Relaxed surfaces of Au3Pd6In (R-3m)

Miller indices refer to the conventional cell with roughly a = 5.7 Å, c = 34.7 Å. A slab's termination, or an adsorbate's site, needn't be the most stable one. Unless it was free, the lattice is the bulk crystal's, which may come from another functional.

A (0001) slab (6 Au, 2 In and 12 Pd atoms), relaxed in r2SCAN with the first 4 atoms held:
20
Lattice="5.679 0 0 -2.8395 4.9182 0 0 0 23.5203" pbc="T T F"
Pd 1.426 0.823 11.722
Pd 4.253 0.823 11.722
In 0 3.279 11.745
Pd 2.84 3.272 11.722
Au 0 0 7.153
Pd 2.84 0.003 7.204
Pd 1.422 2.458 7.204
Pd 4.257 2.458 7.204
In 2.84 1.639 9.424
Pd 0 1.642 9.465
Pd -1.418 4.097 9.465
Pd 1.418 4.097 9.465
Au 0 0 13.981
Pd 2.84 0.005 14.003
Pd 1.424 2.457 14.003
Pd 4.255 2.457 14.003
Au 0 1.648 16.373
Au 2.84 1.639 16.368
Au -1.412 4.094 16.373
Au 1.412 4.094 16.373

A (20-25) slab (30 Au, 10 In and 60 Pd atoms), relaxed in r2SCAN:
100
Lattice="5.679 0 0 -2.8395 24.4579 0 0 0 23.6514" pbc="T T F"
Au 1.418 10.566 7.088
Au 4.261 10.566 7.088
Au 0 22.784 7.098
Au 2.84 22.806 7.057
Pd 1.423 0.809 7.202
Pd 4.256 0.809 7.202
In 0 3.238 7.171
Pd 2.84 3.25 7.234
Pd 1.415 5.678 7.236
Pd 4.265 5.677 7.236
Pd 0 8.1 7.219
Au 2.84 8.098 7.181
Au 0 13.081 7.183
Pd 2.839 13.053 7.232
In 2.839 17.938 7.193
Pd -1.416 20.35 7.243
Pd 1.417 20.349 7.243
Pd -1.429 15.501 7.254
Pd 1.429 15.501 7.254
Pd 0 17.93 7.256
Pd 0 1.652 9.493
Au 2.839 1.661 9.505
Pd 1.415 4.078 9.516
Pd 4.263 4.078 9.516
In 0 6.511 9.492
Pd 2.839 6.507 9.528
Pd 1.42 8.935 9.501
Pd 4.259 8.935 9.501
Au 0 11.395 9.484
Au 2.839 11.398 9.48
Pd -1.423 13.882 9.527
Pd 1.421 13.882 9.527
In 0 16.294 9.516
Pd 2.839 16.311 9.518
Pd -1.42 18.728 9.536
Pd 1.419 18.728 9.536
Au 2.84 21.142 9.539
Pd 0 21.159 9.54
Au -1.424 23.615 9.481
Au 1.423 23.615 9.482
Au 0 0 11.826
Au 2.84 0 11.826
Pd 1.411 2.474 11.808
Pd 4.267 2.474 11.808
Pd 0 4.919 11.797
In 2.84 4.884 11.821
Pd 1.424 7.325 11.822
Pd 4.255 7.325 11.822
Au 0 9.73 11.818
Pd 2.84 9.744 11.807
Au -1.42 12.229 11.826
Au 1.42 12.229 11.826
Pd 0 14.714 11.844
Au 2.839 14.728 11.833
Pd -1.415 17.133 11.829
Pd 1.415 17.133 11.829
In 0 19.574 11.83
Pd -1.428 21.984 11.844
Pd 1.428 21.984 11.844
Pd 2.839 19.539 11.854
Au 0 3.316 14.112
Pd 2.84 3.299 14.111
Pd 1.421 5.729 14.115
Pd 4.259 5.73 14.116
Pd 0 8.147 14.134
In 2.84 8.164 14.135
Pd 1.419 10.576 14.124
Pd 4.262 10.576 14.124
Pd 0 17.951 14.124
Pd -1.424 20.38 14.135
Pd 1.424 20.38 14.135
Au 0 22.797 14.147
Au 1.417 0.843 14.17
Au 4.263 0.842 14.17
Au 0 13.06 14.171
Au 2.84 13.063 14.167
Pd -1.419 15.523 14.151
Pd 1.419 15.523 14.15
In 2.84 17.947 14.159
Pd 2.84 22.805 14.159
Pd 1.422 4.109 16.408
Pd 4.256 4.108 16.408
Pd 2.84 6.528 16.396
Pd 1.411 8.957 16.397
Pd 4.269 8.957 16.397
Pd 0 11.405 16.42
Pd 2.839 16.358 16.432
Pd -1.425 18.781 16.416
Pd 1.425 18.78 16.416
Pd 0 21.208 16.417
Pd -1.416 23.649 16.449
Pd 1.416 23.648 16.449
In 0 6.52 16.458
Au 2.84 11.377 16.468
Au 0 16.36 16.47
In 2.839 21.219 16.48
Au 0 1.651 16.594
Au 2.84 1.674 16.554
Au -1.422 13.892 16.563
Au 1.422 13.892 16.563

A (10-14) slab (18 Au, 6 In and 36 Pd atoms), relaxed in r2SCAN with the first 24 atoms held:
60
Lattice="5.679 0 0 0 13.2571 0 0 0 26.7206" pbc="T T F"
Au 0 3.681 10.985
Pd 2.84 3.659 11.002
Au 1.42 1.216 11.444
Au 4.259 1.216 11.444
Pd 0 12.031 11.887
Au 2.84 12.008 11.904
Pd 1.413 9.638 12.306
Pd 4.266 9.638 12.306
In 0 7.246 12.728
Pd 2.84 7.263 12.711
Pd 1.423 4.872 13.134
Pd 4.256 4.872 13.134
Au 0 2.433 13.582
Au 2.84 2.433 13.582
Pd 1.423 13.25 14.029
Pd 4.256 13.25 14.029
In 0 10.877 14.435
Pd 2.84 10.86 14.452
Pd 1.413 8.484 14.857
Pd 4.266 8.484 14.857
Pd 0 6.091 15.276
Au 2.84 6.114 15.259
Au 1.42 3.649 15.719
Au 4.259 3.649 15.719
Au 1.424 11.86 7.224
Au 4.255 11.86 7.224
Au 0 9.489 7.627
Pd 2.84 9.509 7.679
Pd 1.43 7.179 8.082
Pd 4.249 7.179 8.082
In 2.84 4.816 8.422
Pd 0 4.852 8.479
Pd 1.416 2.498 8.873
Pd 4.263 2.498 8.873
Au 0 0.077 9.198
Au 2.84 0.1 9.153
Pd 1.421 10.852 9.789
Pd 4.258 10.852 9.789
Pd 0 8.43 10.2
In 2.84 8.438 10.177
Pd 1.428 6.048 10.604
Pd 4.251 6.048 10.604
Au 0 1.191 16.153
Pd 2.84 1.205 16.162
Pd 1.426 12.077 16.552
Pd 4.253 12.077 16.552
Pd 0 9.678 16.942
In 2.84 9.671 16.968
Pd 1.417 7.196 17.442
Pd 4.262 7.196 17.442
Au 0 4.843 17.958
Au 2.84 4.838 18.007
Pd 1.418 2.418 18.272
Pd 4.261 2.418 18.272
Pd 0 0.04 18.664
In 2.84 0.061 18.73
Pd 1.427 10.953 19.068
Pd 4.252 10.953 19.068
Au 0 8.559 19.413
Pd 2.84 8.583 19.37

A (10-11) slab (18 Au, 6 In and 36 Pd atoms), relaxed in r2SCAN with the first 24 atoms held:
60
Lattice="5.679 0 0 -2.8395 11.6378 0 0 0 28.4697" pbc="T T F"
Au 0 9.522 11.561
Pd 2.84 9.55 11.554
Au 1.42 0.346 12.039
Au 4.259 0.346 12.039
Au 0 2.808 12.517
Pd 2.84 2.78 12.525
Pd 1.426 5.16 13.014
Pd 4.253 5.16 13.014
Pd 0 7.519 13.51
In 2.84 7.54 13.499
Pd -1.416 9.897 13.994
Pd 1.416 9.897 13.994
Au 0 0.693 14.474
Au 2.84 0.693 14.474
Pd 1.423 3.126 14.954
Pd 4.256 3.126 14.954
In 0 5.483 15.448
Pd 2.84 5.505 15.438
Pd -1.413 7.863 15.934
Pd 1.413 7.863 15.934
Pd 0 10.243 16.423
Au 2.84 10.215 16.431
Au 1.42 1.039 16.908
Au 4.259 1.039 16.908
Au -1.425 11.405 7.199
Au 1.424 11.405 7.199
Pd 0 2.15 7.725
Au 2.839 2.192 7.668
Pd 1.406 4.505 8.21
Pd 4.271 4.504 8.21
In -0.001 6.882 8.594
Pd 2.839 6.843 8.67
Pd -1.423 9.198 9.055
Pd 1.421 9.198 9.054
Au -0.001 11.608 9.616
Au 2.839 11.613 9.617
Pd 1.419 2.435 10.112
Pd 4.26 2.436 10.113
Pd 0 4.826 10.58
In 2.839 4.804 10.584
Pd -1.421 7.189 11.059
Pd 1.421 7.19 11.059
Pd 0.001 3.433 17.396
Au 2.84 3.45 17.39
Pd -1.421 5.823 17.859
Pd 1.422 5.823 17.859
In 0.001 8.215 18.348
Pd 2.84 8.195 18.343
Pd -1.426 10.617 18.807
Pd 1.427 10.616 18.806
Au 0 1.392 19.517
Au 2.84 1.389 19.548
Pd 1.42 3.79 19.795
Pd 4.261 3.79 19.795
Pd 0.001 6.118 20.241
In 2.84 6.101 20.324
Pd -1.43 8.441 20.701
Pd 1.431 8.441 20.701
Pd 2.84 10.778 21.139
Au 0.001 10.758 21.174
